Relaxed structures from a DFT study of a Ga dangling bond (backed by three N) near the interface of Al2O3 on Al0.25Ga0.75N(0001)

They can include metastable forms and reference structures, such as a clean host or a free molecule. Learned potentials proposed many of the starting structures, and made any amorphous part.

A reaction's end (Al71Ga56H5N75O80, net moment 1 μB), relaxed in r2SCAN:
287
Lattice="11.4785 0 0 -0.4415 11.47 0 -0.3357 -0.4538 23.5157" pbc="T T T"
N 3.491 0.887 0.011
N 5.576 3.178 0.027
N 8.719 2.4 0.148
N 2.527 3.999 0.12
N 10.947 4.797 0.116
N 7.841 5.496 0.06
N 0.799 10.091 0.057
N 0.354 1.682 0.191
N 4.711 6.29 0.198
N 6.918 8.595 0.183
N 6.534 0.164 0.313
N 1.735 7.079 0.271
N 10.038 7.846 0.324
N 3.948 9.329 0.253
N 9.112 10.923 0.328
Al 5.173 1.458 0.725
Ga 2.179 2.177 0.722
Ga 10.473 3.005 0.748
Ga 7.347 3.72 0.688
Ga 4.321 4.463 0.765
Ga 1.219 5.253 0.807
Ga 9.567 6.001 0.811
Ga 6.538 6.763 0.78
Al 3.484 7.571 0.842
Ga 0.355 8.35 0.849
Ga 2.563 10.623 0.757
Ga 10.955 11.339 0.807
Al 8.281 0.72 0.881
Ga 8.664 9.093 0.901
Al 5.664 9.836 0.861
N 5.168 1.387 2.668
N 2.15 2.161 2.695
N 10.511 2.961 2.7
N 7.393 3.718 2.684
N 4.313 4.481 2.722
N 6.519 6.789 2.732
N 3.394 7.55 2.727
N 5.657 9.885 2.745
N 2.549 10.662 2.715
N 10.945 11.364 2.748
N 8.235 0.677 2.758
N 1.235 5.295 2.756
N 9.607 6.004 2.762
N 0.392 8.297 2.788
N 8.721 9.083 2.816
Al 6.498 0.176 3.338
Al 3.439 0.924 3.331
Ga 5.635 3.186 3.32
Ga 2.545 3.966 3.341
Ga 3.864 9.354 3.342
Ga 0.362 1.692 3.35
Ga 8.731 2.468 3.353
Ga 10.946 4.736 3.379
Ga 7.827 5.492 3.359
Ga 4.748 6.274 3.35
Al 1.68 7.035 3.372
Ga 10.067 7.796 3.378
Ga 6.947 8.569 3.401
Ga 0.806 10.105 3.39
Ga 9.159 10.884 3.391
N 6.519 0.163 5.24
N 3.403 0.88 5.248
N 0.312 1.71 5.31
N 8.782 2.46 5.316
N 5.646 3.2 5.281
N 2.545 3.961 5.294
N 10.926 4.686 5.341
N 7.808 5.525 5.315
N 4.794 6.298 5.308
N 1.664 7.018 5.269
N 10.035 7.818 5.33
N 3.836 9.37 5.293
N 0.827 10.109 5.335
N 9.17 10.82 5.347
N 6.986 8.541 5.353
Ga -0.083 -0.096 5.945
Ga 8.283 0.665 5.92
Ga 5.171 1.416 5.894
Ga 2.098 2.177 5.941
Al 10.503 2.939 5.948
Ga 7.415 3.715 5.924
Ga 4.318 4.491 5.89
Ga 1.222 5.237 5.947
Ga 9.605 6.004 5.917
Al 6.527 6.785 5.907
Ga 3.427 7.563 5.911
Ga 0.348 8.309 5.928
Al 8.732 9.061 5.917
Ga 5.628 9.847 5.901
Al 2.551 10.616 5.917
N 5.155 1.429 7.849
N 4.271 4.474 7.836
N 6.533 6.78 7.799
N 8.752 9.06 7.816
N 2.57 10.586 7.82
N -0.043 -0.069 7.905
N 8.285 0.678 7.896
N 2.059 2.209 7.926
N 10.493 2.876 7.869
N 7.446 3.672 7.892
N 1.252 5.201 7.928
N 9.619 5.981 7.864
N 3.433 7.6 7.867
N 0.351 8.294 7.882
N 5.579 9.848 7.853
Ga 5.626 3.216 8.441
Ga 4.756 6.277 8.415
Ga 6.954 8.592 8.426
Ga 9.218 10.844 8.445
Ga 6.482 0.163 8.47
Ga 3.394 0.899 8.507
Al 0.336 1.668 8.538
Al 8.753 2.419 8.467
Al 2.574 3.949 8.481
Ga 10.912 4.693 8.507
Ga 7.842 5.502 8.475
Ga 1.68 7.028 8.503
Ga 10.068 7.757 8.489
Al 3.852 9.353 8.464
Ga 0.815 10.072 8.528
N 4.767 6.258 10.341
N 6.447 0.175 10.449
N 8.778 2.394 10.403
N 5.605 3.248 10.387
N 2.66 3.957 10.4
N 7.814 5.507 10.437
N 10.077 7.71 10.45
N 6.931 8.675 10.368
N 3.85 9.389 10.362
N 9.25 10.819 10.397
N 3.374 0.864 10.486
N 0.308 1.656 10.499
N 10.873 4.659 10.488
N 1.691 7.002 10.483
N 0.857 10.02 10.502
Ga 8.282 0.573 10.871
Ga 7.401 3.686 10.921
Ga 1.235 5.174 10.891
Ga 8.762 9.032 10.917
Ga 5.12 1.494 11.031
Al 4.385 4.545 10.995
Ga 6.497 6.842 10.966
Ga 3.488 7.574 10.971
Al 5.577 9.879 10.995
Ga 2.092 2.205 11.062
Al 10.475 2.899 11.059
Ga 0.349 8.234 11.14
Al 2.556 10.575 11.116
Ga -0.041 -0.208 11.172
Ga 9.544 5.974 11.189
O 8.222 -0.168 12.676
O 1.168 4.985 12.733
O 6.57 7.36 12.73
O 5.266 9.896 12.728
O 7.354 3.318 12.762
O 4.759 4.755 12.762
O 3.847 7.464 12.784
O 9.017 9.012 12.802
H 8.301 10.449 12.823
O 4.752 2.008 12.865
O 10.423 2.983 12.893
O 2.564 10.779 12.915
O 1.885 2.408 13.001
O 8.985 6.136 13.033
O -0.272 10.729 13.003
O 0.218 7.879 13.054
H 8.407 0.429 13.465
Al 5.697 3.38 13.64
Al 8.122 7.667 13.556
Al 0.553 3.548 13.666
Al 5.277 8.303 13.698
Al 8.797 2.958 13.771
Al 3.988 6.024 13.809
Al 0.846 6.381 13.783
Al 4.144 10.762 13.855
Al 3.336 2.157 13.993
Al 10.587 9.179 13.972
Al 1.139 11.148 14.177
O 8.708 1.318 14.558
O -0.367 5.41 14.622
O 2.407 6.165 14.668
O 5.57 0.412 14.838
Al 9.341 5.763 14.825
O 6.952 8.598 14.758
O 4.162 3.528 14.856
O 5.093 6.789 14.922
O 4.223 9.323 14.884
O 3.132 0.665 14.992
O 9.592 7.665 14.989
O 0.471 0.811 15.082
O 6.716 2.939 15.111
O 9.045 4.004 15.098
O 0.724 9.649 15.126
O 9.442 10.239 15.08
Al 10.209 0.471 15.269
O 0.858 3.379 15.404
Al 7.03 1.137 15.484
O 7.52 5.89 15.539
Al 7.99 9.58 15.856
Al 6.493 7.265 16.014
Al 7.496 4.185 16.214
Al -0.119 4.774 16.337
Al 4.51 0.764 16.377
Al 2.351 6.364 16.435
O 7.297 11.08 16.414
Al 0.562 1.964 16.568
Al 4.348 3.875 16.601
Al 4.017 9.045 16.575
O 2.504 8.116 16.739
O 10.29 1.343 16.756
O 9.739 5.744 16.828
Al 0.98 9.127 16.785
O 0.739 6.162 16.912
Al 9.632 7.52 16.935
O 7.973 8.213 16.991
O 6.142 1.367 17.073
O 3.803 2.279 17.139
O 5.929 4.44 17.243
O 5.303 7.964 17.229
O 3.269 5.129 17.295
O 10.789 8.824 17.308
O 3.957 10.676 17.312
O -0.203 3.439 17.554
O 8.493 3.739 17.68
Al 7.168 0.322 17.962
O 1.5 1.333 17.992
Al 9.615 2.424 17.968
O 1.567 9.825 18.363
Al 9.075 5.285 18.573
O 8.495 1.145 18.662
Al 3.28 2.253 18.833
O 9.718 7.158 18.879
Al 5.066 7.595 18.953
Al 10.269 9.229 19
Al 1.521 -0.067 19.105
Al 5.888 4.563 19.075
O 5.904 10.724 19.096
O 2.105 3.607 19.206
O 8.671 10.051 19.199
Al 4.086 10.586 19.229
O -0.636 10.943 19.189
Al 0.281 3.393 19.341
Al 2.922 5.236 19.252
O 4.644 5.933 19.308
O 3.743 8.747 19.258
O 1.691 6.579 19.368
O 3.397 0.539 19.469
O 10.568 2.083 19.483
O 4.789 3.199 19.529
O 10.642 4.872 19.484
Al 1.949 8.383 19.529
Al 9.849 0.416 19.574
O 7.526 5.15 19.579
Al -0.177 6.594 19.697
Al 7.107 9.614 19.726
O 6.5 8.02 19.801
O 0.126 8.446 19.952
O 1.581 -0.336 21.019
O 6.711 1.998 21.206
O 0.543 3.551 21.215
O 3.04 5.045 21.174
O 3.984 10.539 21.19
O 9.291 0.537 21.294
O 2.051 8.6 21.346
O 3.395 2.211 21.418
Al 5.224 2.853 21.429
O 5.789 4.683 21.407
O 8.931 3.774 21.465
Al 7.587 5.054 21.521
O 10.816 6.299 21.458
O 7.229 9.684 21.495
Al 3.177 0.384 21.556
O 8.015 6.851 21.604
O 4.819 7.564 21.588
O 10.011 9.204 21.602
Al 0.474 9.525 21.631
Al 10.587 4.476 21.726
Al 8.326 2.045 21.771
Al 2.233 3.564 21.759
Al 6.621 7.998 21.758
Al 4.464 5.818 21.851
Al 3.671 8.929 21.909
Al 9.623 7.467 22.016
Al 8.741 10.403 22.029
H 0.012 1.203 22.685
H 6.228 -0.309 22.803
H 1.363 6.644 22.766

A reaction's end (Al71Ga56H5N75O80, net moment 1 μB), relaxed in r2SCAN:
287
Lattice="11.4785 0 0 -0.4415 11.47 0 -0.3357 -0.4538 23.5157" pbc="T T T"
N 3.487 0.887 0.016
N 5.573 3.179 0.036
N 8.718 2.399 0.15
N 2.525 4 0.122
N 10.945 4.796 0.113
N 7.84 5.495 0.065
N 0.797 10.091 0.06
N 0.351 1.683 0.194
N 4.708 6.29 0.201
N 6.917 8.594 0.187
N 6.531 0.165 0.315
N 1.732 7.08 0.274
N 10.037 7.845 0.326
N 3.946 9.329 0.255
N 9.109 10.923 0.328
Al 5.17 1.459 0.726
Ga 2.176 2.179 0.722
Ga 10.47 3.007 0.747
Ga 7.344 3.72 0.687
Ga 4.317 4.465 0.766
Ga 1.215 5.254 0.804
Ga 9.566 6 0.808
Ga 6.535 6.762 0.779
Al 3.482 7.573 0.843
Ga 0.352 8.351 0.848
Ga 2.561 10.623 0.757
Ga 10.952 11.34 0.803
Al 8.278 0.72 0.879
Ga 8.663 9.092 0.898
Al 5.661 9.837 0.86
N 5.163 1.393 2.67
N 2.146 2.168 2.695
N 10.507 2.969 2.7
N 7.39 3.725 2.685
N 4.308 4.489 2.725
N 6.515 6.794 2.733
N 3.39 7.557 2.73
N 5.652 9.891 2.745
N 2.545 10.667 2.716
N 10.942 11.37 2.746
N 8.231 0.682 2.757
N 1.231 5.303 2.756
N 9.604 6.01 2.761
N 0.388 8.303 2.787
N 8.717 9.088 2.814
Al 6.494 0.182 3.337
Al 3.434 0.93 3.331
Ga 0.358 1.699 3.347
Ga 8.727 2.475 3.35
Ga 5.631 3.193 3.318
Ga 2.54 3.975 3.341
Ga 3.86 9.362 3.343
Ga 10.942 4.744 3.378
Ga 7.824 5.5 3.357
Ga 4.744 6.282 3.351
Al 1.675 7.042 3.374
Ga 10.065 7.802 3.375
Ga 6.942 8.575 3.398
Ga 0.802 10.112 3.388
Ga 9.156 10.89 3.386
N 6.51 0.175 5.237
N 3.394 0.893 5.247
N 0.306 1.724 5.303
N 8.777 2.474 5.31
N 5.639 3.214 5.277
N 2.537 3.975 5.294
N 10.921 4.701 5.338
N 7.804 5.539 5.312
N 4.788 6.311 5.309
N 1.657 7.032 5.272
N 10.032 7.829 5.323
N 6.978 8.553 5.346
N 3.829 9.383 5.294
N 0.822 10.12 5.331
N 9.165 10.833 5.339
Ga -0.087 -0.083 5.939
Ga 8.276 0.678 5.913
Ga 5.163 1.429 5.891
Ga 2.091 2.19 5.94
Al 10.498 2.955 5.944
Ga 7.409 3.729 5.918
Ga 4.312 4.505 5.889
Ga 9.6 6.02 5.919
Al 6.523 6.8 5.909
Ga 3.421 7.577 5.915
Ga 0.34 8.325 5.935
Al 8.726 9.071 5.908
Ga 5.623 9.859 5.904
Al 2.543 10.628 5.922
Ga 1.215 5.252 5.95
N 5.145 1.449 7.84
N 4.265 4.493 7.831
N 6.528 6.799 7.799
N 8.744 9.067 7.794
N 2.56 10.603 7.823
N -0.05 -0.048 7.887
N 8.276 0.698 7.876
N 2.053 2.229 7.918
N 10.49 2.9 7.858
N 7.436 3.692 7.877
N 1.245 5.223 7.927
N 9.613 6.001 7.862
N 3.425 7.619 7.867
N 0.341 8.317 7.884
N 5.575 9.862 7.851
Ga 5.621 3.233 8.437
Ga 4.751 6.297 8.416
Ga 6.959 8.613 8.437
Ga 9.21 10.851 8.423
Ga 6.475 0.182 8.463
Ga 3.384 0.918 8.506
Al 0.327 1.684 8.537
Al 8.747 2.441 8.456
Al 2.567 3.969 8.479
Ga 10.903 4.714 8.511
Ga 7.837 5.519 8.473
Ga 1.67 7.054 8.508
Ga 10.054 7.783 8.505
Al 3.845 9.374 8.473
Ga 0.797 10.099 8.547
N 4.761 6.278 10.337
N 9.226 10.831 10.331
N 6.425 0.202 10.424
N 8.771 2.437 10.368
N 5.6 3.268 10.379
N 2.652 3.983 10.391
N 7.81 5.523 10.428
N 10.058 7.745 10.449
N 6.931 8.693 10.373
N 3.844 9.414 10.369
N 3.359 0.89 10.479
N 0.306 1.692 10.479
N 10.868 4.685 10.485
N 1.684 7.033 10.482
N 0.825 10.065 10.51
Ga 8.273 0.617 10.864
Ga 7.398 3.703 10.923
Ga 1.229 5.203 10.891
Ga 5.109 1.513 11.021
Al 4.38 4.563 10.99
Ga 6.498 6.862 10.957
Ga 3.486 7.599 10.978
Ga 8.744 9.105 11.002
Al 5.59 9.906 10.994
Ga 2.078 2.23 11.06
Al 10.464 2.914 11.061
Al 2.535 10.601 11.118
Ga -0.122 -0.16 11.234
Ga 9.541 6.005 11.186
Ga 0.33 8.27 11.15
H 9.93 0.506 12.479
O 8.359 -0.084 12.557
O 1.189 4.994 12.725
O 6.592 7.336 12.726
O 5.309 9.896 12.729
O 7.347 3.316 12.759
O 4.758 4.761 12.753
O 3.868 7.47 12.784
O 9.12 8.88 12.805
O 4.737 2.017 12.853
O 10.412 3.041 12.889
O 2.604 10.797 12.916
O 1.874 2.427 12.987
O 8.994 6.075 13.031
O -0.17 10.619 13.003
O 0.254 7.853 13.052
H 8.187 0.428 13.359
Al 5.688 3.381 13.635
Al 8.152 7.63 13.552
Al 0.539 3.576 13.674
Al 5.316 8.294 13.695
Al 8.791 2.932 13.769
Al 4 6.028 13.809
Al 0.863 6.371 13.791
Al 4.177 10.745 13.841
Al 3.317 2.159 13.989
Al 10.584 9.152 13.951
Al 1.158 11.12 14.198
O 8.67 1.335 14.617
O -0.344 5.361 14.613
O 2.423 6.162 14.672
O 6.973 8.568 14.749
O 5.559 0.419 14.829
O 4.141 3.537 14.845
Al 9.357 5.727 14.823
O 5.11 6.779 14.924
O 4.251 9.314 14.878
O 3.109 0.686 15.01
O 0.452 0.797 15.041
O 9.623 7.609 15.002
O 6.677 2.949 15.116
O 9.038 3.98 15.1
O 9.474 10.206 15.095
Al 10.181 0.456 15.232
O 0.778 9.634 15.157
O 0.875 3.355 15.407
Al 7.026 1.138 15.483
O 7.534 5.875 15.548
Al 8.004 9.568 15.832
Al 6.514 7.255 16.016
Al 7.498 4.17 16.21
Al -0.101 4.748 16.343
Al 4.501 0.758 16.368
Al 2.368 6.352 16.438
O 7.277 11.045 16.404
Al 0.562 1.927 16.545
Al 4.356 3.868 16.59
Al 4.034 9.035 16.566
O 10.303 1.306 16.748
O 9.759 5.712 16.837
O 2.529 8.097 16.761
Al 1.002 9.107 16.802
O 0.754 6.143 16.902
Al 9.648 7.495 16.921
O 7.992 8.203 16.982
O 6.139 1.351 17.072
O 3.812 2.276 17.138
O 5.93 4.437 17.246
O 5.318 7.956 17.231
O 3.276 5.115 17.304
O 10.813 8.788 17.319
O 3.954 10.665 17.308
O -0.202 3.413 17.553
O 8.492 3.714 17.683
Al 7.166 0.294 17.947
Al 9.619 2.394 17.948
O 1.508 1.314 17.982
O 1.579 9.809 18.383
O 8.495 1.115 18.649
Al 9.081 5.26 18.57
Al 3.277 2.243 18.823
O 9.721 7.134 18.884
Al 5.069 7.585 18.951
Al 10.272 9.208 18.994
Al 1.52 -0.08 19.104
Al 5.888 4.554 19.069
O 5.901 10.707 19.095
O 2.104 3.591 19.213
O 8.677 10.03 19.214
Al 4.082 10.575 19.224
O -0.634 10.924 19.189
Al 0.278 3.368 19.338
Al 2.924 5.222 19.25
O 4.645 5.925 19.319
O 3.749 8.734 19.277
O 1.689 6.565 19.373
O 3.398 0.533 19.474
O 10.563 2.062 19.478
O 4.787 3.194 19.535
O 10.645 4.85 19.5
Al 1.952 8.368 19.539
Al 9.847 0.396 19.568
O 7.527 5.135 19.581
Al -0.178 6.58 19.701
Al 7.106 9.602 19.726
O 6.501 8.007 19.808
O 0.124 8.433 19.965
O 1.579 -0.34 21.024
O 6.706 1.989 21.216
O 0.54 3.525 21.221
O 3.037 5.037 21.178
O 3.983 10.536 21.196
O 9.287 0.529 21.292
O 3.398 2.205 21.43
Al 5.22 2.85 21.423
O 5.788 4.676 21.419
O 2.049 8.591 21.356
O 8.927 3.765 21.47
Al 7.585 5.048 21.517
O 10.816 6.289 21.464
O 7.224 9.677 21.498
Al 3.177 0.379 21.554
O 8.014 6.843 21.609
O 4.82 7.559 21.599
O 10.011 9.198 21.615
Al 0.471 9.519 21.629
Al 10.586 4.465 21.714
Al 8.324 2.037 21.769
Al 2.231 3.555 21.758
Al 4.462 5.812 21.849
Al 6.62 7.991 21.758
Al 3.671 8.925 21.907
Al 9.624 7.46 22.015
Al 8.738 10.396 22.026
H 0.011 1.207 22.687
H 6.223 -0.307 22.804
H 1.362 6.646 22.769

A reaction's end (Al71Ga56H5N75O80, net moment 1 μB), relaxed in r2SCAN:
287
Lattice="11.4785 0 0 -0.4415 11.47 0 -0.3357 -0.4538 23.5157" pbc="T T T"
N 3.491 0.886 0.014
N 5.575 3.178 0.03
N 8.717 2.399 0.148
N 2.526 4 0.122
N 10.945 4.796 0.117
N 7.84 5.496 0.06
N 0.799 10.091 0.059
N 0.352 1.683 0.194
N 4.709 6.29 0.2
N 6.917 8.595 0.184
N 6.532 0.163 0.316
N 1.732 7.08 0.274
N 10.036 7.846 0.326
N 3.947 9.328 0.256
N 9.112 10.923 0.331
Al 5.172 1.459 0.727
Ga 2.177 2.178 0.723
Ga 10.47 3.005 0.75
Ga 7.345 3.72 0.688
Ga 4.32 4.463 0.767
Ga 1.216 5.253 0.808
Ga 9.565 6.001 0.812
Ga 6.537 6.763 0.781
Al 3.482 7.571 0.844
Ga 2.562 10.623 0.76
Ga 10.954 11.34 0.808
Al 8.278 0.72 0.881
Ga 0.352 8.351 0.851
Ga 8.663 9.093 0.902
Al 5.662 9.836 0.863
N 5.163 1.388 2.671
N 2.144 2.162 2.697
N 10.505 2.963 2.703
N 7.389 3.72 2.685
N 4.308 4.483 2.724
N 6.514 6.791 2.735
N 3.388 7.552 2.73
N 5.652 9.887 2.749
N 2.543 10.663 2.718
N 8.23 0.678 2.76
N 1.23 5.297 2.758
N 9.601 6.006 2.764
N 0.386 8.299 2.791
N 8.716 9.085 2.818
N 10.94 11.366 2.751
Al 6.493 0.178 3.34
Al 3.433 0.926 3.332
Ga 5.631 3.188 3.321
Ga 2.539 3.968 3.342
Ga 3.858 9.356 3.344
Ga 0.356 1.694 3.353
Ga 8.726 2.47 3.355
Ga 10.94 4.738 3.381
Ga 7.822 5.493 3.361
Ga 4.743 6.275 3.351
Al 1.674 7.036 3.373
Ga 10.06 7.798 3.381
Ga 6.943 8.57 3.405
Ga 0.799 10.108 3.393
Ga 9.154 10.886 3.393
N 6.51 0.166 5.244
N 3.393 0.884 5.25
N 0.301 1.712 5.314
N 8.773 2.463 5.319
N 5.638 3.204 5.283
N 2.536 3.964 5.296
N 10.916 4.689 5.344
N 7.8 5.528 5.318
N 4.786 6.302 5.31
N 1.654 7.021 5.272
N 10.024 7.823 5.334
N 3.826 9.373 5.297
N 0.816 10.113 5.34
N 6.978 8.545 5.358
N 9.16 10.825 5.35
Ga 8.275 0.668 5.924
Ga 5.161 1.421 5.894
Ga 2.088 2.181 5.941
Ga 7.407 3.718 5.927
Ga 4.31 4.495 5.89
Ga 1.212 5.24 5.949
Ga 9.596 6.009 5.921
Al 6.519 6.789 5.91
Ga 3.418 7.565 5.912
Ga 0.338 8.312 5.931
Al 8.724 9.068 5.924
Ga 5.619 9.851 5.904
Al 2.54 10.619 5.918
Ga 11.382 -0.093 5.952
Al 10.492 2.943 5.952
N 5.142 1.436 7.849
N 4.26 4.48 7.837
N 6.522 6.785 7.802
N 8.742 9.073 7.827
N 2.554 10.591 7.821
N -0.063 -0.065 7.916
N 8.272 0.683 7.901
N 2.046 2.214 7.926
N 10.479 2.881 7.873
N 7.436 3.676 7.895
N 1.24 5.205 7.93
N 9.607 5.988 7.869
N 3.42 7.602 7.869
N 0.338 8.297 7.885
N 5.565 9.853 7.86
Ga 5.616 3.222 8.442
Ga 4.746 6.281 8.417
Ga 6.946 8.596 8.428
Ga 6.47 0.172 8.467
Ga 3.379 0.905 8.505
Al 0.323 1.673 8.542
Al 8.74 2.422 8.477
Al 2.563 3.953 8.482
Ga 10.898 4.698 8.51
Ga 7.831 5.506 8.479
Ga 1.666 7.031 8.504
Ga 10.053 7.766 8.498
Al 3.834 9.356 8.458
Ga 0.797 10.076 8.528
Ga 9.199 10.856 8.471
N 4.756 6.264 10.344
N 6.419 0.181 10.447
N 8.761 2.391 10.415
N 5.595 3.254 10.387
N 2.651 3.962 10.399
N 7.8 5.513 10.44
N 6.915 8.683 10.371
N 3.825 9.389 10.361
N 9.222 10.842 10.44
N 3.355 0.868 10.483
N 0.296 1.663 10.5
N 10.859 4.663 10.49
N 1.677 7.006 10.486
N 10.056 7.724 10.457
N 0.835 10.024 10.5
Ga 8.243 0.579 10.914
Ga 7.392 3.691 10.931
Ga 1.223 5.176 10.89
Ga 8.744 9.049 10.949
Al 5.543 9.875 10.95
Ga 5.097 1.506 11.024
Al 4.376 4.549 10.996
Ga 6.487 6.848 10.972
Ga 3.472 7.572 10.972
Ga 2.078 2.212 11.065
Al 10.462 2.902 11.068
Ga 0.332 8.239 11.144
Al 2.531 10.579 11.105
Ga -0.053 -0.197 11.182
Ga 9.533 5.98 11.19
O 8.011 -0.245 12.733
O 1.174 4.986 12.729
O 6.576 7.388 12.732
O 5.312 9.974 12.731
O 7.353 3.314 12.762
O 4.761 4.764 12.762
O 3.87 7.497 12.781
O 9.024 9.009 12.822
O 4.746 2.005 12.862
O 10.424 2.982 12.893
H 8.23 10.503 12.937
O 2.549 10.756 12.898
H 6.665 10.798 12.864
O 1.88 2.41 13.002
O 8.985 6.136 13.029
O -0.278 10.725 13.003
O 0.218 7.875 13.055
Al 5.703 3.377 13.64
Al 8.133 7.662 13.567
Al 0.541 3.558 13.672
Al 5.289 8.321 13.713
Al 8.793 2.911 13.782
Al 4.002 6.045 13.801
Al 0.85 6.378 13.782
Al 4.092 10.814 13.886
Al 3.331 2.165 13.99
Al 10.587 9.173 13.98
Al 1.129 11.134 14.166
O 8.746 1.34 14.62
O -0.358 5.389 14.611
O 2.419 6.175 14.655
O 5.618 0.403 14.83
O 4.158 3.529 14.849
Al 9.346 5.75 14.816
O 6.962 8.612 14.762
O 3.189 0.628 14.948
O 5.101 6.81 14.922
O 4.227 9.343 14.87
O 9.603 7.65 14.991
O 0.49 0.805 15.081
O 6.711 2.941 15.103
O 9.041 4.005 15.081
O 0.738 9.637 15.12
O 9.471 10.226 15.1
Al 10.204 0.476 15.261
O 0.872 3.371 15.406
Al 7.1 1.122 15.451
O 7.525 5.891 15.532
Al 8.018 9.573 15.868
Al 6.509 7.268 16.02
Al 7.506 4.175 16.2
Al -0.108 4.767 16.336
Al 4.576 0.768 16.374
Al 2.366 6.364 16.425
O 7.315 11.056 16.43
Al 0.575 1.951 16.571
Al 4.362 3.871 16.593
Al 4.031 9.052 16.566
O 2.522 8.116 16.731
O 10.334 1.302 16.787
O 9.751 5.729 16.825
Al 0.991 9.119 16.78
O 0.749 6.167 16.887
Al 9.648 7.504 16.936
O 7.986 8.195 16.99
O 6.188 1.373 17.055
O 3.827 2.266 17.122
O 5.938 4.441 17.237
O 5.314 7.971 17.227
O 3.276 5.123 17.285
O 10.802 8.812 17.307
O 3.981 10.682 17.307
O -0.194 3.433 17.553
O 8.505 3.726 17.672
Al 7.188 0.319 17.958
O 1.532 1.336 17.997
Al 9.63 2.41 17.96
O 1.577 9.82 18.358
Al 9.081 5.27 18.568
O 8.507 1.143 18.669
Al 3.267 2.241 18.807
O 9.727 7.148 18.875
Al 5.071 7.596 18.95
Al 10.28 9.229 18.994
Al 1.534 -0.074 19.106
Al 5.89 4.559 19.067
O 5.916 10.729 19.099
O 2.109 3.606 19.199
Al 2.93 5.231 19.247
O 8.684 10.045 19.202
Al 4.101 10.586 19.231
O -0.623 10.941 19.188
Al 0.286 3.393 19.343
O 4.649 5.933 19.3
O 3.749 8.749 19.259
O 1.694 6.576 19.36
O 3.408 0.534 19.472
O 10.582 2.081 19.485
O 4.784 3.199 19.519
O 10.648 4.868 19.486
Al 1.955 8.38 19.528
Al 9.863 0.415 19.575
O 7.531 5.141 19.575
Al -0.174 6.591 19.699
Al 7.116 9.615 19.727
O 6.504 8.022 19.802
O 0.131 8.444 19.953
O 1.59 -0.34 21.02
O 6.711 1.998 21.205
O 0.549 3.552 21.216
O 3.043 5.043 21.171
O 3.992 10.537 21.195
O 9.297 0.536 21.295
O 2.055 8.595 21.346
O 3.399 2.21 21.424
Al 5.221 2.853 21.419
O 5.789 4.681 21.405
O 8.933 3.772 21.465
Al 7.588 5.052 21.517
O 10.817 6.297 21.459
O 7.235 9.682 21.497
Al 3.184 0.383 21.557
O 8.016 6.848 21.603
O 4.822 7.562 21.589
O 10.016 9.202 21.608
Al 0.478 9.522 21.632
Al 10.589 4.473 21.726
Al 8.327 2.043 21.769
Al 2.237 3.563 21.761
Al 6.624 7.997 21.758
Al 4.466 5.816 21.852
Al 3.674 8.927 21.911
Al 9.624 7.465 22.017
Al 8.746 10.402 22.03
H 0.009 1.204 22.687
H 6.225 -0.31 22.806
H 1.36 6.645 22.769
